Relaxed structures: NaTa0.75Nb0.25O3/Ba0.5Ca0.5Sn0.75Ge0.25O3 on NaTa0.75Nb0.25O3(001)

Each layer is strained to the substrate's lattice, and an alloy is one ordered cell. In a superlattice, the layers' middles were held while the interfaces relaxed.

Bulk NaTa0.75Nb0.25O3, strained in its (001) plane, started from a⁻a⁻c⁻ tilts (NaTa0.75Nb0.25O3), relaxed in r2SCAN:
{"group": "P-1", "cell": {"a": 5.491, "b": 5.491, "c": 7.822, "alpha": 90.0, "beta": 90.6, "gamma": 90.0}, "sites": [["Na", "2i", 0.0005, 0.4953, 0.7496], ["Na", "2i", 0.4992, 0.9954, 0.2505], ["Nb", "1h", 0.5, 0.5, 0.5], ["O", "2i", 0.0003, 0.9425, 0.25], ["O", "2i", 0.2086, 0.2909, 0.472], ["O", "2i", 0.2096, 0.7099, 0.9718], ["O", "2i", 0.2903, 0.2099, 0.0281], ["O", "2i", 0.2912, 0.7912, 0.528], ["O", "2i", 0.5, 0.4425, 0.7501], ["Ta", "1a", 0, 0, 0], ["Ta", "1b", 0, 0, 0.5], ["Ta", "1e", 0.5, 0.5, 0]]}

Bulk Ba0.5Ca0.5Sn0.75Ge0.25O3, strained in its (001) plane, started from a⁻a⁻c⁻ tilts (Ba0.5Ca0.5Sn0.75Ge0.25O3), relaxed in r2SCAN:
{"group": "P-1", "cell": {"a": 5.491, "b": 5.491, "c": 8.231, "alpha": 90.13, "beta": 90.23, "gamma": 90.0}, "sites": [["Ba", "2i", 0.0085, 0.5084, 0.258], ["Ca", "2i", 0.4912, 0.9885, 0.7291], ["Ge", "1h", 0.5, 0.5, 0.5], ["O", "2i", 0.0548, 0.9783, 0.7471], ["O", "2i", 0.1987, 0.3021, 0.0016], ["O", "2i", 0.2549, 0.2659, 0.5007], ["O", "2i", 0.2837, 0.7648, 0.4677], ["O", "2i", 0.3083, 0.8078, 0.0454], ["O", "2i", 0.4776, 0.5509, 0.7378], ["Sn", "1a", 0, 0, 0], ["Sn", "1b", 0, 0, 0.5], ["Sn", "1e", 0.5, 0.5, 0]]}

A superlattice of the two layers (5 Ba, 6 Ca, 3 Ge, 13 Na, 3 Nb, 72 O, 8 Sn and 10 Ta atoms), relaxed in r2SCAN:
120
Lattice="5.491 0 0 0 5.491 0 -0.0508 0.0921 47.911" pbc="T T T"
Ta 2.755 2.754 0.009
Sn 5.484 5.487 0.014
O 3.838 1.156 0.077
O 4.381 3.82 0.466
O 0.112 0.261 2.1
O 2.489 2.674 2.137
Ba 2.766 5.466 2.131
Ca 0.058 2.671 2.227
O 4.183 3.947 3.865
O 4.022 1.417 4.09
Ge 2.741 2.767 4.123
O 1.446 4.095 4.138
Sn 5.477 5.497 4.121
O 1.289 1.567 4.358
Ca 5.42 2.816 6
Ba 2.686 0.072 6.109
O 3.014 2.883 6.075
O 5.356 5.221 6.151
O 1.038 1.725 7.858
Sn 5.472 0.033 8.231
O 3.814 1.124 8.22
Sn 2.727 2.779 8.231
O 1.64 4.433 8.242
O 4.416 3.833 8.604
O 0.097 0.341 10.312
O 2.441 2.665 10.389
Ba 2.768 5.486 10.354
Ca 0.039 2.739 10.459
O 4.173 3.981 12.081
Sn 5.463 0.05 12.347
O 4.002 1.449 12.338
Ge 2.718 2.795 12.347
O 1.433 4.141 12.355
O 1.263 1.609 12.613
Ca 5.396 2.852 14.234
Ba 2.667 0.105 14.339
O 2.994 2.925 14.304
O 5.338 5.25 14.381
O 1.004 1.756 16.105
Sn 5.451 0.052 16.482
O 3.79 1.154 16.512
Sn 2.693 2.807 16.482
O 1.628 4.473 16.462
O 4.39 3.854 16.839
O 0.11 0.319 18.573
O 2.364 2.743 18.661
Ca 5.463 2.708 18.671
Ba 2.755 5.487 18.654
O 4.255 3.935 20.337
O 3.943 1.427 20.538
Sn -0.022 0.087 20.629
Ge 2.713 2.811 20.615
O 1.234 1.674 20.895
O 1.54 4.26 20.86
Ca 5.438 2.954 22.395
Na 2.7 0.191 22.479
O 3.037 2.846 22.571
O 5.117 5.408 22.625
O 1.048 1.729 24.222
O 1.56 4.445 24.327
Ta 2.712 2.838 24.491
Ta 5.446 0.094 24.551
O 3.817 1.215 24.744
O 4.328 3.946 24.781
O 0.282 0.197 26.491
Na -0.016 2.734 26.512
O 2.359 2.881 26.476
Na 2.713 5.442 26.497
O 3.818 1.225 28.205
O 4.277 3.998 28.177
Nb 2.755 2.824 28.417
Ta 0 0.11 28.47
O 1.069 1.704 28.699
O 1.527 4.432 28.681
Na 2.697 0.205 30.393
O 3.043 2.773 30.396
Na -0.017 2.977 30.404
O 5.079 5.503 30.4
O 1.113 1.671 32.088
O 1.531 4.417 32.088
Ta 5.44 0.092 32.357
Ta 2.695 2.837 32.357
O 3.858 1.257 32.626
O 4.276 4.003 32.626
O 0.32 0.166 34.301
Na 5.423 2.708 34.304
O 2.323 2.912 34.3
Na 2.71 5.451 34.304
O 3.855 1.252 35.977
O 4.282 3.999 35.977
Ta 5.44 0.092 36.245
Nb 2.695 2.837 36.245
O 1.107 1.675 36.513
O 1.535 4.422 36.513
Na 2.679 0.223 38.187
O 3.066 2.762 38.19
Na -0.034 2.967 38.187
O 5.069 5.508 38.189
O 1.106 1.674 39.847
O 1.527 4.414 39.886
Ta 5.438 0.094 40.142
Ta 2.693 2.831 40.128
O 3.841 1.246 40.386
O 4.273 3.997 40.41
O 0.299 0.228 42.073
Na 5.406 2.675 42.079
O 2.326 2.86 42.08
Na 2.708 5.446 42.102
O 4.303 3.999 43.715
O 3.872 1.28 43.843
Nb 2.648 2.792 44.013
Ta 5.436 5.507 44.031
O 1.602 4.483 44.182
O 1.109 1.708 44.326
O 5.143 5.396 45.938
Na 2.716 0.129 45.958
O 2.997 2.93 46.003
Na 5.395 2.891 46.008
O 1.072 1.788 47.831
O 1.627 4.478 47.845
